Relaxed surfaces of TiAs3Li5 (P21/c)

Miller indices refer to the conventional cell with roughly a = 9.5 Å, b = 6.0 Å, c = 12.0 Å, beta = 108.4°. A slab's termination, or an adsorbate's site, needn't be the most stable one. Unless it was free, the lattice is the bulk crystal's, which may come from another functional.

A (001) slab (12 As, 20 Li and 4 Ti atoms), relaxed in r2SCAN:
36
Lattice="6.0759 0 0 0 9.617 0 0 0 27.2943" pbc="T T F"
Li 3.988 8.029 8.01
As 1.522 7.387 8.536
Li 1.422 0.695 8.811
Li 0.102 5.193 9.371
As 4.794 0.383 9.505
Li 2.765 5.394 9.663
As 1.478 3.209 10.279
Ti 0.059 8.069 10.323
Li 3.089 8.252 10.509
As 4.662 6.3 11.15
Li 3.104 1.494 11.248
Ti 0.01 1.574 11.28
As 1.364 9.225 12.144
Li 3.158 4.281 12.23
Li 0.144 4.416 12.237
As 4.715 2.406 13.099
Li 3.013 7.23 13.081
Li 6.057 7.181 13.287
Li 3.019 0.558 14.008
Li 6.051 0.509 14.213
As 1.677 5.333 14.196
Li 3.182 3.323 15.057
Li 0.12 3.457 15.064
As 4.402 8.131 15.15
Li 0.066 6.245 16.046
Ti 3.047 6.165 16.014
As 1.624 1.439 16.145
Li 0.051 9.104 16.785
As 4.516 4.529 17.016
Ti 3.097 9.287 16.971
Li 5.803 2.345 17.631
As 1.756 7.356 17.789
Li 3.14 2.545 17.924
Li 4.46 7.043 18.483
As 4.56 0.352 18.758
Li 0.95 9.327 19.284

A (001) slab (12 As, 20 Li and 4 Ti atoms), relaxed in r2SCAN:
36
Lattice="6.0759 0 0 0 9.617 0 0 0 25.4001" pbc="T T F"
Li 1.94 2.44 7.636
As 1.822 9.328 7.576
Li 3.073 7.211 8.285
As 4.455 2.424 8.646
Li 0.537 7.476 8.706
Li 5.035 5.065 9.108
Ti 3.229 0.348 9.345
Li 0.134 0.526 9.3
As 1.64 5.121 9.327
As 4.645 8.091 10.157
Li 0.086 3.162 10.43
Ti 3.059 3.408 10.405
As 1.824 1.407 11.224
Li 3.035 6.321 11.263
Li 0.102 6.217 11.382
As 4.57 4.302 12.089
Li 0.187 9.122 12.067
Li 3.26 9.042 12.289
Li 0.222 2.454 13.111
Li 3.225 2.373 13.333
As 1.532 7.193 13.311
Li 3.14 5.278 14.019
Li 6.073 5.174 14.137
As 4.862 0.471 14.176
Ti 0.021 8.087 14.995
Li 3.124 8.333 14.97
As 1.607 3.404 15.243
Li 3.172 1.352 16.1
Ti 0.191 1.53 16.055
As 4.678 6.374 16.073
Li 1.997 6.43 16.292
Li 3.575 4.019 16.694
As 1.417 9.071 16.754
Li 0.035 4.284 17.115
As 4.86 2.167 17.824
Li 4.978 9.055 17.764

A (100) slab (24 As, 40 Li and 8 Ti atoms), relaxed in r2SCAN:
72
Lattice="6.0759 0 0 0 12.0393 0 0 0 32.9589" pbc="T T F"
Li 4.95 2.053 8.16
Li 1.916 3.957 8.153
Li 4.164 8.072 8.16
Li 1.122 9.976 8.153
As 1.348 1.494 8.912
As 4.377 4.522 8.916
As 1.69 7.514 8.912
As 4.737 10.541 8.916
Li 3.046 -0.001 10.302
Ti 3.029 6.017 10.258
Li 6.068 6.019 10.302
Ti 0.008 12.036 10.258
Li 3.037 2.889 10.524
Li 0 3.126 10.516
Li 0.001 8.909 10.524
Li 3.038 9.146 10.516
As 4.728 1.366 11.908
As 1.667 4.65 11.904
As 4.385 7.385 11.908
As 1.371 10.67 11.904
Li 3.079 2.901 13.442
Li 0.044 3.116 13.442
Li 6.051 6.011 13.407
Li 6.035 8.92 13.442
Li 2.994 9.136 13.442
Li 3.063 12.031 13.407
Ti 0.024 0.003 13.535
Ti 3.014 6.023 13.535
As 1.452 1.417 14.882
As 4.412 4.592 14.89
As 1.586 7.437 14.882
As 4.702 10.611 14.89
Li 5.973 3.009 16.361
Li 3.141 9.028 16.361
Li 3.143 0.006 16.48
Li 2.932 2.994 16.479
Li 5.97 6.026 16.48
Li 0.105 9.014 16.479
Li 2.935 6.011 16.598
Li 0.103 12.031 16.598
As 4.624 1.583 18.077
As 1.374 4.428 18.069
As 4.49 7.603 18.077
As 1.664 10.448 18.069
Ti 6.052 2.998 19.424
Ti 3.062 9.017 19.424
Li 2.997 0.1 19.517
Li 3.082 5.904 19.517
Li 0.041 6.12 19.517
Li 6.032 11.924 19.517
Li 3.013 3.009 19.552
Li 0.025 9.029 19.552
As 1.347 1.635 21.051
As 4.705 4.37 21.055
As 1.69 7.655 21.051
As 4.409 10.39 21.055
Li 3.039 0.111 22.435
Li 3.038 5.894 22.443
Li 6.075 6.131 22.435
Li 0 11.914 22.443
Li 3.03 3.001 22.657
Ti 6.067 3.003 22.701
Li 0.008 9.021 22.657
Ti 3.046 9.023 22.701
As 4.728 1.506 24.047
As 1.339 4.499 24.043
As 4.386 7.526 24.047
As 1.699 10.518 24.043
Li 1.126 0.948 24.799
Li 4.954 5.064 24.806
Li 1.912 6.968 24.799
Li 4.16 11.083 24.806

A (011) slab (24 As, 40 Li and 8 Ti atoms), relaxed in r2SCAN:
72
Lattice="9.617 0 0 -3.7563 12.9519 0 0 0 25.0152" pbc="T T F"
Li -1.649 6.662 7.43
As 5.506 5.253 7.534
Li 4.536 2.804 7.922
Li -0.101 1.682 8.008
Li 2.39 8.894 8.033
As -3.203 12.2 8.103
As 1.125 6.845 8.309
Li 7.114 3.598 8.403
Li 5.485 9.837 8.457
As 6.609 1.155 8.643
Li 3.304 5.335 8.944
Li 0.662 4.52 8.951
Li -1.418 10.59 8.978
Li 1.559 11.975 9.298
As 2.299 2.651 9.409
As -2.39 8.323 9.422
Ti 4.403 12.463 9.494
Ti 6.128 6.087 9.657
As 3.411 10.251 9.904
Ti 1.626 0.383 10.007
Ti -0.41 7.032 10.142
As 8.183 4.729 10.434
Li 4.486 1.371 10.529
Li 2.472 7.704 10.53
Li 7.299 2.21 10.945
As -0.396 11.907 10.926
Li 5.246 8.612 11.139
As 4.37 6.16 11.332
Li 0.521 3.025 11.377
As 9.254 0.497 11.561
Li -1.432 9.485 11.634
Li 3.345 3.783 11.788
Li 1.485 10.246 11.772
As 0.505 7.847 12.234
Li 6.268 4.635 12.282
Li 4.398 11.101 12.25
Li -0.407 5.467 12.733
As 5.355 2.254 12.781
Li -2.293 11.953 12.765
Li 2.516 6.318 13.227
Li 0.62 12.807 13.243
Li 7.293 0.617 13.381
As 6.224 9.605 13.454
Li 5.34 7.077 13.638
As 1.49 3.942 13.683
Li 0.614 1.489 13.876
Li -1.438 7.891 14.07
As 2.501 11.147 14.089
Li 3.389 2.397 14.485
Li 1.375 8.731 14.486
As 7.295 5.372 14.581
Ti 6.271 3.069 14.873
Ti 4.234 9.719 15.009
As -1.307 12.802 15.111
Ti -0.267 4.015 15.358
Ti -2.299 10.591 15.522
As 8.25 1.779 15.593
As 3.561 7.451 15.606
Li 0.545 11.079 15.717
Li 3.522 12.464 16.037
Li 2.557 4.767 16.071
Li 5.198 5.582 16.064
As -0.748 8.946 16.372
Li 0.376 0.265 16.558
Li -1.253 6.503 16.612
As 4.736 3.257 16.706
As 5.308 10.853 16.913
Li 3.471 1.208 16.982
Li 5.961 8.419 17.008
Li 1.324 7.297 17.093
As 0.354 4.849 17.481
Li 7.51 3.439 17.585
